Relaxed structures: Sr2Mn2OTe2F2

A uniaxial stress strained Sr2Mn2OTe2F2 along [110]. Positive strain is tensile. The atoms and the rest of the lattice relaxed, so that the only stress is the imposed one.

Sr2Mn2OTe2F2 (I4/mmm), -0.5% uniaxial strain along [110], spin-polarized, relaxed in HSE06:
{"group": "Fmmm", "cell": {"a": 5.95, "b": 5.986, "c": 20.607}, "sites": [["F", "8f", 0.25, 0.25, 0.25], ["Mn", "8e", 0.25, 0.25, 0], ["O", "4a", 0, 0, 0], ["Sr", "8i", 0, 0, 0.1839], ["Te", "8i", 0, 0, 0.3977]]}

Sr2Mn2OTe2F2 (I4/mmm), -0.5% uniaxial strain along [110], spin-polarized, relaxed in PBEsol:
{"group": "Fmmm", "cell": {"a": 5.792, "b": 5.822, "c": 20.486}, "sites": [["F", "8f", 0.25, 0.25, 0.25], ["Mn", "8e", 0.25, 0.25, 0], ["O", "4a", 0, 0, 0], ["Sr", "8i", 0, 0, 0.1827], ["Te", "8i", 0, 0, 0.3998]]}

Sr2Mn2OTe2F2 (I4/mmm), -0.5% uniaxial strain along [110], spin-polarized, relaxed in r2SCAN:
{"group": "Fmmm", "cell": {"a": 5.924, "b": 5.959, "c": 20.564}, "sites": [["F", "8f", 0.25, 0.25, 0.25], ["Mn", "8e", 0.25, 0.25, 0], ["O", "4a", 0, 0, 0], ["Sr", "8i", 0, 0, 0.1838], ["Te", "8i", 0, 0, 0.3981]]}

Sr2Mn2OTe2F2 (I4/mmm), -0.5% uniaxial strain along [110], spin-polarized, relaxed in r2SCAN+rVV10:
{"group": "Fmmm", "cell": {"a": 5.906, "b": 5.94, "c": 20.341}, "sites": [["F", "8f", 0.25, 0.25, 0.25], ["Mn", "8e", 0.25, 0.25, 0], ["O", "4a", 0, 0, 0], ["Sr", "8i", 0, 0, 0.1836], ["Te", "8i", 0, 0, 0.3976]]}

Sr2Mn2OTe2F2 (I4/mmm), -1% uniaxial strain along [110], spin-polarized, relaxed in HSE06:
{"group": "Fmmm", "cell": {"a": 5.92, "b": 5.992, "c": 20.654}, "sites": [["F", "8f", 0.25, 0.25, 0.25], ["Mn", "8e", 0.25, 0.25, 0], ["O", "4a", 0, 0, 0], ["Sr", "8i", 0, 0, 0.1839], ["Te", "8i", 0, 0, 0.3978]]}

Sr2Mn2OTe2F2 (I4/mmm), -1% uniaxial strain along [110], spin-polarized, relaxed in r2SCAN:
{"group": "Fmmm", "cell": {"a": 5.894, "b": 5.966, "c": 20.614}, "sites": [["F", "8f", 0.25, 0.25, 0.25], ["Mn", "8e", 0.25, 0.25, 0], ["O", "4a", 0, 0, 0], ["Sr", "8i", 0, 0, 0.1838], ["Te", "8i", 0, 0, 0.3981]]}

Sr2Mn2OTe2F2 (I4/mmm), -1.5% uniaxial strain along [110], spin-polarized, relaxed in HSE06:
{"group": "Fmmm", "cell": {"a": 5.891, "b": 5.998, "c": 20.703}, "sites": [["F", "8f", 0.25, 0.25, 0.25], ["Mn", "8e", 0.25, 0.25, 0], ["O", "4a", 0, 0, 0], ["Sr", "8i", 0, 0, 0.1838], ["Te", "8i", 0, 0, 0.3978]]}

Sr2Mn2OTe2F2 (I4/mmm), -1.5% uniaxial strain along [110], spin-polarized, relaxed in PBEsol:
{"group": "Fmmm", "cell": {"a": 5.734, "b": 5.827, "c": 20.583}, "sites": [["F", "8f", 0.25, 0.25, 0.25], ["Mn", "8e", 0.25, 0.25, 0], ["O", "4a", 0, 0, 0], ["Sr", "8i", 0, 0, 0.1826], ["Te", "8i", 0, 0, 0.4]]}

Sr2Mn2OTe2F2 (I4/mmm), -1.5% uniaxial strain along [110], spin-polarized, relaxed in r2SCAN:
{"group": "Fmmm", "cell": {"a": 5.864, "b": 5.972, "c": 20.664}, "sites": [["F", "8f", 0.25, 0.25, 0.25], ["Mn", "8e", 0.25, 0.25, 0], ["O", "4a", 0, 0, 0], ["Sr", "8i", 0, 0, 0.1838], ["Te", "8i", 0, 0, 0.3982]]}

Sr2Mn2OTe2F2 (I4/mmm), -1.5% uniaxial strain along [110], spin-polarized, relaxed in r2SCAN+rVV10:
{"group": "Fmmm", "cell": {"a": 5.846, "b": 5.951, "c": 20.448}, "sites": [["F", "8f", 0.25, 0.25, 0.25], ["Mn", "8e", 0.25, 0.25, 0], ["O", "4a", 0, 0, 0], ["Sr", "8i", 0, 0, 0.1836], ["Te", "8i", 0, 0, 0.3978]]}

Sr2Mn2OTe2F2 (I4/mmm), -1.5% uniaxial strain along [110], other dimensions held, spin-polarized, relaxed in HSE06:
{"group": "Fmmm", "cell": {"a": 5.891, "b": 5.98, "c": 20.557}, "sites": [["F", "8f", 0.25, 0.25, 0.25], ["Mn", "8e", 0.25, 0.25, 0], ["O", "4a", 0, 0, 0], ["Sr", "8i", 0, 0, 0.1837], ["Te", "8i", 0, 0, 0.3976]]}

Sr2Mn2OTe2F2 (I4/mmm), -1.5% uniaxial strain along [110], other dimensions held, spin-polarized, relaxed in PBEsol:
{"group": "Fmmm", "cell": {"a": 5.734, "b": 5.821, "c": 20.439}, "sites": [["F", "8f", 0.25, 0.25, 0.25], ["Mn", "8e", 0.25, 0.25, 0], ["O", "4a", 0, 0, 0], ["Sr", "8i", 0, 0, 0.1824], ["Te", "8i", 0, 0, 0.3998]]}

Sr2Mn2OTe2F2 (I4/mmm), -1.5% uniaxial strain along [110], other dimensions held, spin-polarized, relaxed in r2SCAN:
{"group": "Fmmm", "cell": {"a": 5.864, "b": 5.954, "c": 20.514}, "sites": [["F", "8f", 0.25, 0.25, 0.25], ["Mn", "8e", 0.25, 0.25, 0], ["O", "4a", 0, 0, 0], ["Sr", "8i", 0, 0, 0.1836], ["Te", "8i", 0, 0, 0.398]]}

Sr2Mn2OTe2F2 (I4/mmm), -1.5% uniaxial strain along [110], other dimensions held, spin-polarized, relaxed in r2SCAN+rVV10:
{"group": "Fmmm", "cell": {"a": 5.846, "b": 5.935, "c": 20.289}, "sites": [["F", "8f", 0.25, 0.25, 0.25], ["Mn", "8e", 0.25, 0.25, 0], ["O", "4a", 0, 0, 0], ["Sr", "8i", 0, 0, 0.1834], ["Te", "8i", 0, 0, 0.3975]]}
